Relaxed structures: Pm-3m KTaO3(110) on P4/nmm BaHfN2(001)

3 cells of KTaO3(110) on 4 of BaHfN2(001), with [1-10] along [110]; the film is strained by +3.5% and −2.4% in the plane and −0.8% along its normal. The learned potential PET-MAD placed the film on the substrate, for up to three pairs of terminations. DFT then relaxed up to 6 Å on each side of the interface, with the rest of the substrate held and the rest of the film rigid, and the same atoms of each slab alone.

The interface (24 Ba, 24 Hf, 21 K, 48 N, 63 O and 21 Ta atoms), relaxed in r2SCAN+rVV10:
201
Lattice="4.1228 4.1228 0 -8.2456 8.2456 0 0 0 60.48" pbc="T T F"
Ba 0.004 2.057 7.884
Ba -4.119 6.18 7.884
Ba 0.004 6.18 7.884
Ba -4.119 10.303 7.884
N -2.068 4.116 8.233
N 2.055 4.116 8.233
N -6.191 8.239 8.233
N -2.068 8.239 8.233
Hf -2.062 4.12 10.196
Hf 2.061 4.12 10.196
Hf -6.185 8.243 10.196
Hf -2.062 8.243 10.196
N 0 4.122 10.917
N 4.123 4.122 10.917
N -2.06 6.182 10.919
N 2.063 6.182 10.919
N -4.123 8.244 10.917
N 0 8.244 10.917
N -6.183 10.305 10.919
N -2.06 10.305 10.919
Hf 0.001 2.061 11.629
Hf -4.122 6.184 11.629
Hf 0.001 6.183 11.629
Hf -4.122 10.306 11.629
N 0 2.061 13.607
N -4.123 6.184 13.607
N 0 6.184 13.607
N -4.123 10.307 13.607
Ba -2.061 4.123 13.825
Ba 2.061 4.123 13.825
Ba -6.184 8.246 13.825
Ba -2.061 8.246 13.825
Ba 0 2.061 16.356
Ba -4.123 6.184 16.356
Ba 0 6.184 16.356
Ba -4.123 10.307 16.356
N -2.061 4.123 16.574
N 2.061 4.123 16.574
N -6.184 8.246 16.574
N -2.061 8.246 16.574
Hf -2.061 4.123 18.554
Hf 2.061 4.123 18.554
Hf -6.184 8.246 18.554
Hf -2.061 8.246 18.554
N 0 0 19.268
N -2.061 2.061 19.268
N 2.061 2.061 19.268
N -4.123 4.123 19.268
N 0 4.123 19.268
N -6.184 6.184 19.268
N -2.061 6.184 19.268
N -4.123 8.246 19.268
Hf 0 2.061 19.983
Hf -4.123 6.184 19.983
Hf 0 6.184 19.983
Hf -4.123 10.307 19.983
N 0 2.061 21.963
N -4.123 6.184 21.963
N 0 6.184 21.963
N -4.123 10.307 21.963
Ba -2.061 4.123 22.181
Ba 2.061 4.123 22.181
Ba -6.184 8.246 22.181
Ba -2.061 8.246 22.181
Ba 0 2.061 24.712
Ba -4.123 6.184 24.712
Ba 0 6.184 24.712
Ba -4.123 10.307 24.712
N -2.061 4.123 24.93
N 2.061 4.123 24.93
N -6.184 8.246 24.93
N -2.061 8.246 24.93
Hf -2.058 4.122 26.917
Hf 2.052 4.114 26.916
Hf -6.185 8.249 26.918
Hf -2.071 8.237 26.917
N 4.115 4.117 27.579
N -2.065 6.18 27.629
N 2.055 6.177 27.579
N -4.128 8.242 27.63
N -0.001 8.237 27.561
N -2.071 10.307 27.562
N 2.057 2.059 27.652
N -0.003 4.119 27.653
Hf -0.025 2.037 28.345
Hf -4.147 6.16 28.317
Hf 0.006 6.2 28.344
Hf -4.108 10.314 28.345
N -0.077 1.988 30.302
N -4.126 6.181 30.268
N 0.048 6.216 30.307
N -4.099 10.361 30.307
Ba 2 4.06 30.614
Ba -2.014 4.182 30.736
Ba -6.117 8.29 30.734
Ba -2.279 8.017 30.824
O -1.93 5.871 33.001
O -4.445 8.38 33.001
O 1.278 3.346 33.143
K 0.85 5.79 34.042
K -4.522 11.161 34.034
O -1.282 3.508 34.286
O -6.805 9.032 34.288
K -1.858 8.456 34.364
Ta 0.392 2.46 34.454
Ta -2.44 5.136 34.577
O -4.081 6.232 34.628
Ta -5.179 7.873 34.578
O -0.893 1.175 35.693
O -3.614 3.845 35.673
O -6.469 6.698 35.672
O -1.454 6.055 35.829
O -4.258 8.859 35.829
O 1.217 3.286 35.875
Ta 2.405 4.474 37.215
O 0.922 5.735 37.246
O -1.801 8.512 37.164
O -4.579 11.235 37.246
K -1.06 3.716 37.262
K -3.818 6.495 37.3
Ta -0.348 7.196 37.26
K -6.598 9.254 37.262
Ta -3.119 9.966 37.26
O -0.737 1.331 38.568
O 1.302 3.371 38.62
O -3.477 4.093 38.564
O -1.443 6.146 38.6
O -6.221 6.837 38.563
O -4.167 8.871 38.6
Ta 0.323 2.391 40.028
O -1.051 3.765 40.028
Ta -2.425 5.14 40.028
K 1.01 5.827 40.028
O -3.8 6.514 40.028
Ta -5.174 7.888 40.028
K -1.738 8.575 40.028
O -6.548 9.263 40.028
K -4.487 11.324 40.028
O -0.708 1.361 41.424
O 1.354 3.422 41.424
O -3.456 4.109 41.424
O -1.395 6.17 41.424
O -6.205 6.858 41.424
O -4.143 8.919 41.424
K -1.051 3.765 42.821
Ta 2.384 4.453 42.821
O 1.01 5.827 42.821
K -3.8 6.514 42.821
Ta -0.364 7.201 42.821
O -1.738 8.575 42.821
K -6.548 9.263 42.821
Ta -3.113 9.95 42.821
O -4.487 11.324 42.821
O -0.708 1.361 44.217
O 1.354 3.422 44.217
O -3.456 4.109 44.217
O -1.395 6.17 44.217
O -6.205 6.858 44.217
O -4.143 8.919 44.217
Ta 0.323 2.391 45.614
O -1.051 3.765 45.614
Ta -2.425 5.14 45.614
K 1.01 5.827 45.614
O -3.8 6.514 45.614
Ta -5.174 7.888 45.614
K -1.738 8.575 45.614
O -6.548 9.263 45.614
K -4.487 11.324 45.614
O -0.708 1.361 47.01
O 1.354 3.422 47.01
O -3.456 4.109 47.01
O -1.395 6.17 47.01
O -6.205 6.858 47.01
O -4.143 8.919 47.01
K -1.04 3.78 48.375
Ta 2.434 4.509 48.413
O 0.971 5.79 48.386
K -3.788 6.528 48.375
Ta -0.314 7.257 48.413
O -1.778 8.538 48.386
K -6.537 9.277 48.375
Ta -3.063 10.006 48.413
O -4.526 11.287 48.386
O 1.299 3.368 49.747
O -1.449 6.117 49.747
O -4.198 8.866 49.747
O -0.858 1.212 49.922
O -3.606 3.96 49.922
O -6.355 6.709 49.922
Ta 0.42 2.491 51.109
Ta -2.329 5.24 51.109
Ta -5.077 7.988 51.109
O -1.25 3.57 51.219
O -3.999 6.318 51.219
O -6.747 9.067 51.219
K 0.982 5.802 51.683
K -1.767 8.551 51.683
K -4.515 11.299 51.683
O 1.184 3.258 52.527
O -1.564 6.006 52.527
O -4.313 8.755 52.527

The strained slab of Pm-3m KTaO3(110) alone (21 K, 63 O and 21 Ta atoms), relaxed in r2SCAN+rVV10:
105
Lattice="4.1228 4.1228 0 -8.2456 8.2456 0 0 0 33.6" pbc="T T F"
O 1.139 3.21 7.103
O -1.609 5.959 7.103
O -4.358 8.708 7.103
K 0.928 5.747 7.942
K -1.821 8.497 7.94
K -4.57 11.245 7.948
O -1.304 3.516 8.402
O -4.052 6.264 8.402
O -6.801 9.013 8.403
Ta 0.375 2.446 8.519
Ta -2.373 5.195 8.519
Ta -5.122 7.943 8.519
O -0.919 1.153 9.684
O -3.667 3.901 9.684
O -6.415 6.649 9.684
O 1.247 3.317 9.889
O -1.502 6.066 9.889
O -4.25 8.815 9.889
K -1.079 3.741 11.25
Ta 2.398 4.469 11.207
O 0.92 5.739 11.245
K -3.827 6.489 11.25
Ta -0.35 7.218 11.207
O -1.829 8.488 11.245
K -6.576 9.238 11.25
Ta -3.099 9.966 11.207
O -4.577 11.236 11.244
O -0.736 1.335 12.569
O 1.295 3.365 12.623
O -3.485 4.083 12.57
O -1.454 6.114 12.624
O -6.233 6.832 12.57
O -4.203 8.862 12.623
Ta 0.315 2.385 14.011
O -1.06 3.759 14.011
Ta -2.434 5.133 14.011
K 1.002 5.82 14.011
O -3.808 6.508 14.011
Ta -5.183 7.882 14.011
K -1.747 8.569 14.011
O -6.557 9.256 14.011
K -4.495 11.318 14.011
O -0.716 1.354 15.407
O 1.345 3.415 15.407
O -3.465 4.103 15.407
O -1.403 6.164 15.407
O -6.213 6.851 15.407
O -4.152 8.912 15.407
K -1.06 3.759 16.804
Ta 2.376 4.446 16.804
O 1.002 5.82 16.804
K -3.808 6.508 16.804
Ta -0.373 7.195 16.804
O -1.747 8.569 16.804
K -6.557 9.256 16.804
Ta -3.121 9.943 16.804
O -4.495 11.318 16.804
O -0.716 1.354 18.2
O 1.345 3.415 18.2
O -3.465 4.103 18.2
O -1.403 6.164 18.2
O -6.213 6.851 18.2
O -4.152 8.912 18.2
Ta 0.315 2.385 19.597
O -1.06 3.759 19.597
Ta -2.434 5.133 19.597
K 1.002 5.82 19.597
O -3.808 6.508 19.597
Ta -5.183 7.882 19.597
K -1.747 8.569 19.597
O -6.557 9.256 19.597
K -4.495 11.318 19.597
O -0.716 1.354 20.993
O 1.345 3.415 20.993
O -3.465 4.103 20.993
O -1.403 6.164 20.993
O -6.213 6.851 20.993
O -4.152 8.912 20.993
K -1.048 3.773 22.358
Ta 2.426 4.502 22.396
O 0.962 5.783 22.369
K -3.797 6.522 22.358
Ta -0.323 7.251 22.396
O -1.786 8.532 22.369
K -6.545 9.27 22.358
Ta -3.071 9.999 22.396
O -4.535 11.28 22.369
O 1.291 3.362 23.73
O -1.458 6.11 23.73
O -4.206 8.859 23.73
O -0.867 1.205 23.905
O -3.615 3.954 23.905
O -6.364 6.702 23.905
Ta 0.411 2.485 25.092
Ta -2.337 5.233 25.092
Ta -5.086 7.982 25.092
O -1.259 3.563 25.202
O -4.007 6.312 25.202
O -6.756 9.06 25.202
K 0.973 5.796 25.665
K -1.775 8.544 25.665
K -4.524 11.293 25.665
O 1.176 3.251 26.51
O -1.573 6 26.51
O -4.321 8.748 26.51
